Relaxed point defects in WSSe (R3m)

Each is one defect in a periodic cell, named by the atoms that it adds and removes. Nearby atoms may have rearranged, and its site needn't be the most stable one. Unless it was free, the lattice is the bulk crystal's, which may come from another functional.

W in place of one Se atom (S16Se15W17, charge -2, atomic moments summing to 1.9 μB), loosely relaxed in r2SCAN+rVV10:
48
Lattice="6.471 -3.736 -6.3844 0 7.4721 -6.3844 6.471 3.736 6.3844" pbc="T T T"
W 6.47 3.753 -12.734
S 6.467 3.736 -7.971
S 6.471 -1.851 -7.885
S 4.841 0.938 -7.901
S 8.104 0.94 -7.899
S 3.227 3.735 -7.901
S 9.705 3.736 -7.895
S 11.325 6.548 -7.876
S 1.614 6.55 -7.875
S 4.859 6.555 -7.91
S 8.082 6.551 -7.904
W 4.856 -0.92 -6.361
W 8.089 -0.92 -6.362
W 6.471 1.938 -6.396
W 4.919 4.639 -6.385
W 8.01 4.637 -6.375
W 1.622 4.67 -6.365
W 11.317 4.672 -6.363
W 3.253 7.472 -6.369
W 9.693 7.47 -6.368
Se 6.472 -1.841 -4.654
Se 4.873 1.021 -4.678
Se 8.078 1.019 -4.683
Se 3.304 3.719 -4.686
Se 9.638 3.715 -4.688
Se 1.634 6.539 -4.66
Se 4.928 6.478 -4.667
Se 8.016 6.478 -4.665
Se 11.308 6.538 -4.656
W 6.445 3.718 -4.399
S 6.472 1.939 -1.567
S 4.909 4.64 -1.565
S 8.043 4.647 -1.551
S 3.223 1.865 -1.496
S 9.72 1.863 -1.495
S 6.467 7.48 -1.5
W 6.471 0.041 -0.001
W 4.865 2.811 0.012
W 8.082 2.809 0.013
W 3.285 5.585 -0.007
W 6.467 5.594 0.013
W 9.674 5.593 -0.004
Se 3.243 1.869 1.724
Se 6.472 1.885 1.722
Se 9.701 1.869 1.725
Se 4.869 4.663 1.727
Se 8.077 4.668 1.721
Se 6.47 7.478 1.72

W in place of one Se atom (S16Se15W17, charge -1, atomic moments summing to 2.6 μB), relaxed in r2SCAN+rVV10:
48
Lattice="6.471 -3.736 -6.3844 0 7.4721 -6.3844 6.471 3.736 6.3844" pbc="T T T"
W 6.471 3.746 -12.734
S 6.471 3.744 -7.969
S 6.47 -1.855 -7.878
S 4.84 0.937 -7.903
S 8.104 0.938 -7.905
S 3.223 3.739 -7.91
S 9.714 3.742 -7.904
S 1.614 6.549 -7.88
S 8.09 6.547 -7.9
S 11.326 6.549 -7.879
S 4.853 6.555 -7.907
W 4.852 -0.921 -6.361
W 8.091 -0.921 -6.363
W 6.472 1.933 -6.402
W 4.902 4.643 -6.396
W 8.033 4.638 -6.385
W 1.623 4.675 -6.365
W 11.32 4.676 -6.363
W 3.241 7.471 -6.363
W 9.703 7.47 -6.36
Se 6.472 -1.843 -4.659
Se 4.878 1.024 -4.683
Se 8.068 1.019 -4.685
Se 3.295 3.724 -4.688
Se 9.652 3.724 -4.685
Se 1.629 6.538 -4.658
Se 4.905 6.48 -4.676
Se 8.038 6.48 -4.672
Se 11.315 6.538 -4.656
W 6.447 3.736 -4.398
S 3.224 1.866 -1.497
S 6.472 1.906 -1.53
S 9.718 1.865 -1.496
S 4.891 4.648 -1.537
S 8.054 4.648 -1.535
S 6.47 7.481 -1.5
W 6.472 0.009 -0.001
W 4.853 2.801 0.019
W 8.092 2.801 0.02
W 3.257 5.602 -0.008
W 6.473 5.601 0.015
W 9.687 5.602 -0.008
Se 3.237 1.871 1.725
Se 6.472 1.863 1.711
Se 9.707 1.872 1.728
Se 4.854 4.672 1.71
Se 8.09 4.672 1.711
Se 6.472 7.475 1.718

One interstitial W atom (S32Se32W33, charge +4, atomic moments summing to 1.8 μB), relaxed in r2SCAN+rVV10:
97
Lattice="-12.942 0 0 -6.471 -11.2081 0 -6.471 -3.736 12.7687" pbc="T T T"
Se -16.18 -9.343 1.697
Se -12.944 -9.336 1.697
Se -9.704 -9.337 1.697
Se -6.468 -9.344 1.695
Se -14.556 -6.543 1.697
Se -11.324 -6.539 1.699
Se -8.09 -6.543 1.696
Se -4.852 -6.548 1.701
Se -12.937 -3.737 1.696
Se -9.711 -3.737 1.696
Se -6.479 -3.742 1.679
Se -3.227 -3.743 1.679
Se -11.324 -0.932 1.694
Se -8.097 -0.93 1.703
Se -4.854 -0.925 1.682
Se -1.61 -0.933 1.702
S -19.414 -11.21 4.844
S -16.175 -11.21 4.845
S -12.935 -11.215 4.841
S -9.711 -11.215 4.841
S -17.794 -8.403 4.845
S -14.571 -8.411 4.83
S -11.323 -8.42 4.845
S -8.075 -8.412 4.83
S -16.181 -5.592 4.843
S -12.954 -5.595 4.846
S -9.693 -5.597 4.846
S -6.467 -5.593 4.843
S -14.569 -2.803 4.842
S -11.323 -2.791 4.834
S -8.078 -2.803 4.842
S -4.852 -2.8 4.844
W -12.959 -7.483 6.342
W -9.689 -7.483 6.343
W -11.325 -4.653 6.347
W -17.796 -10.274 6.365
W -14.553 -10.276 6.365
W -11.324 -10.299 6.372
W -8.095 -10.276 6.366
W -16.177 -7.464 6.366
W -6.472 -7.464 6.366
W -14.58 -4.657 6.375
W -8.069 -4.657 6.374
W -4.854 -4.662 6.375
W -12.948 -1.872 6.366
W -9.7 -1.872 6.366
W -6.466 -1.87 6.375
W -3.241 -1.87 6.376
Se -11.323 -8.403 8.05
Se -19.412 -11.208 8.064
Se -16.176 -11.208 8.064
Se -12.948 -11.218 8.071
Se -9.699 -11.218 8.071
Se -17.794 -8.406 8.064
Se -14.569 -8.412 8.061
Se -8.077 -8.413 8.061
Se -16.19 -5.605 8.072
Se -12.941 -5.607 8.051
Se -9.708 -5.609 8.051
Se -6.458 -5.605 8.072
Se -14.565 -2.79 8.072
Se -11.323 -2.79 8.061
Se -8.083 -2.791 8.072
Se -4.853 -2.802 8.079
W -11.323 -6.533 9.878
S -22.648 -13.076 11.236
S -19.419 -13.06 11.242
S -16.171 -13.061 11.243
S -12.941 -13.077 11.238
S -21.018 -10.289 11.241
S -17.794 -10.275 11.24
S -14.57 -10.288 11.242
S -11.323 -10.296 11.228
S -19.395 -7.476 11.241
S -16.193 -7.476 11.241
S -17.795 -4.67 11.238
S -14.578 -4.659 11.229
S -8.073 -4.662 11.228
S -12.99 -7.5 11.26
S -9.656 -7.503 11.259
S -11.326 -4.609 11.261
W -19.445 -14.935 12.758
W -16.148 -14.936 12.758
W -21.036 -12.145 12.763
W -17.796 -12.143 12.764
W -14.556 -12.145 12.764
W -11.325 -12.147 12.756
W -22.655 -9.373 12.756
W -12.936 -9.372 12.756
W -19.413 -9.341 12.763
W -16.179 -9.341 12.763
W -21.008 -6.52 12.756
W -17.796 -6.534 12.763
W -14.584 -6.518 12.757
W -11.325 -6.539 12.766
W -16.182 -3.734 12.757
W -6.471 -3.736 12.756

One Se vacancy (S32Se31W32, charge -2), loosely relaxed in r2SCAN+rVV10:
95
Lattice="-12.942 0 0 -6.471 -11.2081 0 -6.471 -3.736 12.7687" pbc="T T T"
Se -16.161 -9.34 1.692
Se -12.924 -9.342 1.693
Se -9.686 -9.34 1.695
Se -6.452 -9.338 1.69
Se -14.544 -6.535 1.693
Se -11.305 -6.536 1.694
Se -8.07 -6.535 1.685
Se -4.834 -6.536 1.689
Se -12.925 -3.733 1.695
Se -9.687 -3.735 1.687
Se -6.452 -3.734 1.686
Se -3.218 -3.736 1.689
Se -11.305 -0.933 1.691
Se -8.07 -0.932 1.691
Se -4.837 -0.933 1.688
Se -1.602 -0.934 1.693
S -19.444 -11.216 4.707
S -9.69 -11.174 4.829
S -8.104 -8.354 4.793
S -6.455 -5.587 4.843
S -14.523 -2.79 4.834
S -11.286 -2.836 4.789
S -8.061 -2.794 4.839
S -4.823 -2.786 4.847
S -16.221 -11.185 4.872
S -12.945 -11.192 4.856
S -17.797 -8.453 4.87
S -14.57 -8.408 4.88
S -11.325 -8.391 4.864
S -16.168 -5.611 4.858
S -12.936 -5.603 4.864
S -9.699 -5.595 4.856
W -22.608 -13.037 6.347
W -19.286 -13.014 6.265
W -20.931 -10.196 6.264
W -6.487 -7.472 6.35
W -9.714 -1.893 6.347
W -12.922 -13.066 6.371
W -17.984 -10.374 6.372
W -14.576 -10.279 6.388
W -11.308 -10.258 6.371
W -16.194 -7.48 6.391
W -12.94 -7.464 6.395
W -9.69 -7.458 6.378
W -17.782 -4.656 6.373
W -14.545 -4.653 6.37
W -11.31 -4.654 6.379
W -8.075 -4.657 6.372
Se -9.573 -11.16 8.012
Se -14.447 -2.695 8.005
Se -16.288 -11.23 8.057
Se -12.929 -11.207 8.079
Se -17.872 -8.486 8.061
Se -8.036 -8.451 8.064
Se -14.581 -8.417 8.087
Se -11.308 -8.405 8.077
Se -16.172 -5.588 8.08
Se -12.939 -5.58 8.077
Se -9.694 -5.591 8.077
Se -6.458 -5.602 8.059
Se -8.077 -2.786 8.06
Se -4.802 -2.772 8.054
Se -11.332 -2.726 8.068
S -22.627 -13.073 11.233
S -19.394 -13.066 11.233
S -16.161 -13.074 11.233
S -12.924 -13.076 11.232
S -21.005 -10.276 11.232
S -17.783 -10.276 11.234
S -14.544 -10.275 11.229
S -11.304 -10.275 11.228
S -19.396 -7.471 11.234
S -16.163 -7.47 11.229
S -12.924 -7.47 11.227
S -9.685 -7.47 11.229
S -17.778 -4.667 11.232
S -14.542 -4.665 11.228
S -11.304 -4.666 11.23
S -8.071 -4.668 11.233
W -24.248 -12.141 12.757
W -21.011 -12.139 12.763
W -17.776 -12.14 12.764
W -14.543 -12.143 12.758
W -22.63 -9.338 12.754
W -19.396 -9.338 12.763
W -16.162 -9.339 12.754
W -12.924 -9.339 12.753
W -21.013 -6.537 12.759
W -17.779 -6.536 12.759
W -14.544 -6.535 12.754
W -11.307 -6.537 12.754
W -19.397 -3.736 12.761
W -16.16 -3.734 12.758
W -12.925 -3.734 12.754
W -9.689 -3.732 12.758

One W vacancy (S32Se32W31, charge -5, atomic moments summing to 0.8 μB), relaxed in r2SCAN+rVV10:
95
Lattice="-12.942 0 0 -6.471 -11.2081 0 -6.471 -3.736 12.7687" pbc="T T T"
Se -16.223 -9.361 1.619
Se -9.666 -9.359 1.619
Se -6.472 -9.327 1.613
Se -12.943 -3.694 1.626
Se -11.325 -0.931 1.621
Se -1.611 -0.924 1.614
Se -12.945 -9.334 1.654
Se -14.562 -6.537 1.655
Se -11.326 -6.537 1.653
Se -8.085 -6.521 1.678
Se -4.856 -6.515 1.685
Se -9.698 -3.729 1.678
Se -6.469 -3.73 1.674
Se -3.244 -3.73 1.674
Se -8.08 -0.939 1.683
Se -4.861 -0.936 1.673
S -19.412 -11.206 4.868
S -16.178 -11.213 4.869
S -12.939 -11.205 4.877
S -9.703 -11.211 4.87
S -17.797 -8.401 4.872
S -14.564 -8.406 4.873
S -11.317 -8.406 4.871
S -8.084 -8.402 4.871
S -16.178 -5.6 4.871
S -12.94 -5.595 4.875
S -9.706 -5.603 4.876
S -6.469 -5.6 4.884
S -14.562 -2.796 4.872
S -11.32 -2.796 4.871
S -8.089 -2.798 4.881
S -4.852 -2.799 4.884
W -22.647 -13.071 6.404
W -19.412 -13.076 6.4
W -16.18 -13.07 6.404
W -12.944 -13.071 6.408
W -17.79 -10.272 6.398
W -14.565 -10.276 6.401
W -11.32 -10.271 6.405
W -8.093 -10.271 6.399
W -19.413 -7.473 6.403
W -16.179 -7.462 6.402
W -12.939 -7.473 6.394
W -9.706 -7.47 6.404
W -17.788 -4.67 6.409
W -14.568 -4.669 6.404
W -11.321 -4.663 6.403
W -8.095 -4.667 6.409
Se -19.412 -11.204 8.099
Se -16.178 -11.205 8.109
Se -12.944 -11.206 8.114
Se -9.705 -11.207 8.108
Se -17.793 -8.403 8.104
Se -14.559 -8.404 8.1
Se -11.325 -8.402 8.102
Se -8.088 -8.405 8.107
Se -16.181 -5.6 8.121
Se -12.94 -5.603 8.099
Se -9.706 -5.6 8.116
Se -6.471 -5.6 8.113
Se -14.56 -2.8 8.106
Se -11.326 -2.798 8.109
Se -8.088 -2.799 8.115
Se -4.857 -2.801 8.115
S -22.686 -13.094 11.227
S -19.415 -13.078 11.21
S -16.145 -13.091 11.218
S -12.944 -13.012 11.238
S -21.04 -10.268 11.211
S -17.788 -10.267 11.212
S -14.559 -10.221 11.193
S -11.322 -10.223 11.187
S -16.142 -7.484 11.197
S -12.941 -7.466 11.207
S -9.736 -7.487 11.196
S -19.413 -7.439 11.217
S -17.755 -4.691 11.242
S -14.524 -4.687 11.19
S -11.361 -4.683 11.194
S -8.12 -4.683 11.247
W -21.044 -12.146 12.728
W -17.787 -12.146 12.726
W -14.538 -12.069 12.714
W -11.352 -12.06 12.721
W -19.415 -9.327 12.727
W -16.16 -9.323 12.737
W -12.938 -9.324 12.739
W -9.726 -9.327 12.737
W -17.739 -6.549 12.718
W -14.549 -6.536 12.741
W -11.336 -6.539 12.737
W -8.144 -6.548 12.717
W -16.133 -3.792 12.72
W -9.748 -3.784 12.714
W -12.947 -3.748 12.736

One W vacancy (S32Se32W31, charge -4), loosely relaxed in r2SCAN+rVV10:
95
Lattice="-12.942 0 0 -6.471 -11.2081 0 -6.471 -3.736 12.7687" pbc="T T T"
Se -16.221 -9.357 1.645
Se -9.665 -9.355 1.643
Se -6.472 -9.303 1.635
Se -12.941 -3.684 1.646
Se -11.3 -0.941 1.642
Se -1.637 -0.937 1.644
Se -12.943 -9.332 1.667
Se -14.561 -6.532 1.667
Se -11.324 -6.531 1.668
Se -8.088 -6.515 1.687
Se -4.853 -6.514 1.688
Se -9.695 -3.732 1.687
Se -6.471 -3.727 1.687
Se -3.245 -3.733 1.684
Se -8.077 -0.932 1.688
Se -4.864 -0.93 1.683
S -19.413 -11.207 4.847
S -16.177 -11.212 4.849
S -9.705 -11.212 4.849
S -14.563 -2.799 4.85
S -12.941 -11.207 4.859
S -17.797 -8.404 4.851
S -14.563 -8.407 4.855
S -11.32 -8.407 4.855
S -8.086 -8.404 4.852
S -16.177 -5.603 4.857
S -12.942 -5.599 4.856
S -9.706 -5.603 4.857
S -6.47 -5.601 4.865
S -11.321 -2.799 4.851
S -8.087 -2.801 4.865
S -4.854 -2.802 4.865
W -16.18 -13.074 6.386
W -12.943 -13.071 6.393
W -9.705 -13.075 6.386
W -17.792 -10.273 6.378
W -14.564 -10.275 6.385
W -11.322 -10.275 6.385
W -8.093 -10.273 6.379
W -16.181 -7.471 6.386
W -12.942 -7.472 6.378
W -9.705 -7.47 6.386
W -6.471 -7.473 6.385
W -17.791 -4.672 6.394
W -14.562 -4.667 6.386
W -11.322 -4.667 6.385
W -8.094 -4.671 6.394
W -12.943 -1.87 6.379
Se -19.412 -11.208 8.08
Se -16.178 -11.208 8.092
Se -12.942 -11.207 8.099
Se -9.706 -11.208 8.091
Se -17.795 -8.406 8.09
Se -14.559 -8.406 8.085
Se -11.325 -8.405 8.085
Se -8.089 -8.406 8.089
Se -16.177 -5.603 8.101
Se -12.941 -5.605 8.086
Se -9.706 -5.603 8.102
Se -6.471 -5.603 8.101
Se -14.56 -2.801 8.091
Se -11.325 -2.802 8.091
Se -8.088 -2.802 8.101
Se -4.854 -2.802 8.101
S -22.684 -13.089 11.234
S -19.414 -13.072 11.23
S -16.146 -13.088 11.234
S -21.036 -10.264 11.231
S -17.789 -10.262 11.232
S -14.559 -10.226 11.214
S -11.323 -10.227 11.213
S -16.144 -7.478 11.215
S -12.942 -7.462 11.217
S -9.734 -7.478 11.218
S -19.414 -7.429 11.234
S -14.529 -4.678 11.213
S -11.352 -4.676 11.217
S -12.944 -12.988 11.253
S -17.736 -4.701 11.257
S -8.14 -4.694 11.262
W -21.048 -12.142 12.744
W -17.783 -12.141 12.743
W -14.529 -12.074 12.732
W -11.359 -12.073 12.735
W -19.414 -9.317 12.745
W -9.725 -9.32 12.75
W -17.734 -6.532 12.734
W -8.149 -6.531 12.736
W -16.146 -3.787 12.735
W -9.738 -3.783 12.735
W -12.944 -3.745 12.749
W -16.158 -9.317 12.75
W -12.941 -9.312 12.754
W -14.544 -6.535 12.754
W -11.342 -6.538 12.753

One S vacancy (S31Se32W32, charge -2), relaxed in r2SCAN+rVV10:
95
Lattice="-12.942 0 0 -6.471 -11.2081 0 -6.471 -3.736 12.7687" pbc="T T T"
W -16.189 -11.207 0.012
W -12.952 -11.209 0.011
W -9.715 -11.2 0.009
W -6.481 -11.206 0.001
W -14.571 -8.403 0.009
W -11.33 -8.407 0.007
W -8.102 -8.405 0.009
W -4.865 -8.406 0.012
W -12.955 -5.602 0.007
W -9.714 -5.601 0.01
W -6.483 -5.603 0.014
W -3.246 -5.601 0.012
W -11.334 -2.8 0.01
W -8.1 -2.799 0.014
W -4.863 -2.799 0.014
W -1.627 -2.797 0.01
Se -16.188 -9.338 1.711
Se -12.95 -9.338 1.708
Se -9.716 -9.336 1.713
Se -6.483 -9.344 1.711
Se -14.57 -6.536 1.71
Se -11.334 -6.536 1.707
Se -8.1 -6.54 1.713
Se -4.862 -6.539 1.714
Se -12.952 -3.734 1.709
Se -9.719 -3.733 1.712
Se -6.481 -3.734 1.715
Se -3.241 -3.731 1.712
Se -11.339 -0.93 1.712
Se -8.101 -0.931 1.714
Se -4.858 -0.927 1.713
Se -1.623 -0.926 1.709
S -16.24 -11.259 4.821
S -12.931 -11.215 4.821
S -8.06 -8.475 4.841
S -14.574 -8.417 4.811
S -11.311 -8.407 4.823
S -16.174 -5.601 4.812
S -12.935 -5.585 4.813
S -9.687 -5.6 4.824
S -6.463 -5.629 4.84
S -8.073 -2.805 4.836
S -4.818 -2.786 4.835
S -11.299 -2.737 4.812
S -9.611 -11.168 4.866
S -17.854 -8.518 4.86
S -14.464 -2.699 4.874
W -14.573 -10.288 6.335
W -16.19 -7.485 6.334
W -12.943 -7.467 6.328
W -14.547 -4.655 6.34
W -11.313 -4.65 6.341
W -4.838 -4.67 6.343
W -19.267 -12.986 6.405
W -9.681 -13.034 6.364
W -17.869 -10.432 6.373
W -11.317 -10.266 6.357
W -9.698 -7.471 6.355
W -6.504 -7.502 6.374
W -8.074 -4.672 6.356
W -9.693 -1.887 6.378
W -6.452 -1.868 6.352
W -21.004 -10.235 6.472
Se -12.947 -11.2 8.04
Se -17.795 -8.457 8.033
Se -14.569 -8.408 8.016
Se -11.337 -8.396 8.039
Se -16.164 -5.612 8.03
Se -12.943 -5.599 8.024
Se -9.708 -5.598 8.042
Se -6.451 -5.613 8.049
Se -14.52 -2.78 8.04
Se -4.819 -2.797 8.045
Se -16.185 -11.2 8.057
Se -9.721 -11.196 8.087
Se -8.114 -8.372 8.108
Se -11.313 -2.82 8.087
Se -8.057 -2.809 8.062
Se -19.434 -11.206 8.159
S -16.186 -13.072 11.248
S -12.952 -13.07 11.249
S -17.801 -4.669 11.249
S -8.101 -4.668 11.248
S -22.658 -13.076 11.254
S -19.423 -13.076 11.252
S -21.044 -10.271 11.251
S -17.803 -10.271 11.252
S -14.568 -10.271 11.252
S -11.335 -10.27 11.256
S -19.422 -7.469 11.252
S -16.185 -7.469 11.251
S -12.952 -7.469 11.257
S -9.719 -7.469 11.256
S -14.57 -4.669 11.253
S -11.333 -4.668 11.254

One W vacancy (S32Se32W31, charge -3, atomic moments summing to 0.8 μB), relaxed in r2SCAN+rVV10:
95
Lattice="-12.942 0 0 -6.471 -11.2081 0 -6.471 -3.736 12.7687" pbc="T T T"
W -6.471 -5.568 0.004
Se -16.231 -9.372 1.644
Se -9.654 -9.369 1.644
Se -11.362 -0.911 1.601
Se -1.586 -0.912 1.615
Se -12.944 -9.338 1.682
Se -6.472 -9.244 1.691
Se -14.563 -6.546 1.677
Se -11.325 -6.547 1.68
Se -8.096 -6.496 1.705
Se -4.847 -6.497 1.706
Se -12.94 -3.718 1.658
Se -9.721 -3.714 1.682
Se -6.471 -3.718 1.704
Se -3.22 -3.714 1.679
Se -8.083 -0.934 1.694
Se -4.861 -0.933 1.694
S -19.413 -11.207 4.852
S -16.178 -11.211 4.853
S -12.942 -11.209 4.859
S -9.705 -11.211 4.854
S -17.796 -8.404 4.855
S -14.562 -8.407 4.856
S -11.32 -8.407 4.856
S -8.087 -8.404 4.856
S -16.177 -5.602 4.858
S -12.941 -5.599 4.856
S -9.706 -5.602 4.858
S -6.47 -5.602 4.865
S -14.56 -2.799 4.855
S -11.323 -2.799 4.855
S -8.088 -2.803 4.864
S -4.853 -2.803 4.864
W -12.943 -13.074 6.391
W -17.795 -10.273 6.381
W -14.561 -10.275 6.385
W -11.324 -10.275 6.385
W -8.091 -10.273 6.382
W -16.179 -7.47 6.385
W -12.942 -7.471 6.378
W -9.706 -7.469 6.386
W -6.472 -7.472 6.386
W -17.792 -4.672 6.393
W -14.561 -4.668 6.385
W -11.324 -4.668 6.385
W -8.093 -4.672 6.393
W -12.943 -1.867 6.383
W -9.707 -1.868 6.387
W -3.236 -1.868 6.387
Se -19.413 -11.207 8.083
Se -16.177 -11.209 8.089
Se -12.942 -11.208 8.094
Se -9.707 -11.208 8.089
Se -17.794 -8.406 8.087
Se -14.558 -8.405 8.083
Se -11.325 -8.405 8.083
Se -8.09 -8.406 8.087
Se -16.177 -5.603 8.097
Se -12.941 -5.605 8.084
Se -9.707 -5.602 8.097
Se -6.471 -5.604 8.099
Se -14.56 -2.802 8.089
Se -11.324 -2.802 8.089
Se -8.087 -2.803 8.097
Se -4.854 -2.803 8.097
S -19.413 -13.076 11.234
S -21.043 -10.281 11.239
S -17.786 -10.282 11.237
S -14.56 -10.21 11.233
S -11.325 -10.211 11.23
S -19.413 -7.48 11.208
S -16.151 -7.48 11.23
S -12.941 -7.462 11.231
S -9.727 -7.478 11.235
S -17.732 -4.715 11.221
S -14.525 -4.683 11.221
S -11.357 -4.681 11.223
S -8.142 -4.707 11.231
S -22.703 -13.098 11.256
S -16.124 -13.099 11.26
S -12.943 -12.977 11.273
W -19.414 -9.339 12.75
W -17.785 -6.55 12.719
W -8.095 -6.55 12.723
W -16.167 -3.82 12.733
W -9.718 -3.821 12.737
W -21.049 -12.156 12.753
W -17.782 -12.154 12.754
W -14.515 -12.056 12.753
W -11.368 -12.054 12.753
W -16.172 -9.321 12.763
W -9.716 -9.322 12.763
W -14.545 -6.53 12.763
W -11.342 -6.529 12.763
W -12.944 -3.736 12.761
